Relaxed structures: Fm-3m TiC(100) on Fm-3m LaP(100)

2 cells of TiC(100) on 1 of LaP(100), with [010] along [011]; the film is strained by −1.1% and −1.1% in the plane and +0.7% along its normal. The learned potential PET-MAD placed the film on the substrate, for up to three pairs of terminations. DFT then relaxed up to 6 Å on each side of the interface, with the rest of the substrate held and the rest of the film rigid, and the same atoms of each slab alone.

The interface (12 C, 8 La, 8 P and 12 Ti atoms), relaxed in r2SCAN+rVV10:
40
Lattice="4.2778 0 0 0 4.2778 0 0 0 48" pbc="T T F"
P 4.277 0.009 6.791
La 2.141 2.151 6.842
La 0.003 0.008 9.785
P 2.133 2.144 9.753
P 0 0 12.765
La 2.139 2.139 12.765
La 0 0 15.79
P 2.139 2.139 15.79
P 0 0 18.815
La 2.139 2.139 18.815
La 0 0 21.84
P 2.139 2.139 21.84
La 2.145 2.131 24.734
P 0.004 4.272 24.855
La 0.029 4.238 27.775
P 2.168 2.096 28.584
C 0.032 4.237 30.309
C 2.171 2.098 30.445
Ti 0.032 2.098 30.514
Ti 2.171 4.237 30.514
C 0.033 2.098 32.57
Ti 2.171 2.098 32.617
Ti 0.033 4.237 32.646
C 2.171 4.237 32.57
C 0.033 4.237 34.742
Ti 0.033 2.097 34.774
C 2.172 2.098 34.752
Ti 2.172 4.237 34.774
C 0.033 2.097 36.933
Ti 2.172 2.098 36.924
Ti 0.033 4.237 36.924
C 2.172 4.236 36.933
Ti 0.032 2.098 39.079
C 2.171 2.097 39.097
C 0.032 4.236 39.097
Ti 2.171 4.237 39.079
Ti 2.172 2.097 41.179
Ti 0.033 4.236 41.179
C 0.033 2.097 41.285
C 2.172 4.236 41.285

The strained slab of Fm-3m TiC(100) alone (12 C and 12 Ti atoms), relaxed in r2SCAN+rVV10:
24
Lattice="4.2778 0 0 0 4.2778 0 0 0 24" pbc="T T F"
C 2.182 2.084 6.56
C 0.043 4.223 6.559
Ti 0.043 2.084 6.655
Ti 2.182 4.223 6.655
C 0.043 2.084 8.74
C 2.182 4.223 8.74
Ti 2.182 2.084 8.764
Ti 0.043 4.223 8.765
Ti 0.043 2.084 10.922
C 2.182 2.084 10.908
C 0.043 4.223 10.908
Ti 2.182 4.223 10.922
C 0.044 2.083 13.092
Ti 2.182 2.084 13.084
Ti 0.043 4.223 13.084
C 2.183 4.222 13.092
Ti 0.043 2.084 15.238
Ti 2.182 4.223 15.238
C 2.181 2.083 15.257
C 0.043 4.222 15.257
Ti 2.182 2.083 17.339
Ti 0.044 4.222 17.339
C 0.043 2.084 17.444
C 2.182 4.223 17.444
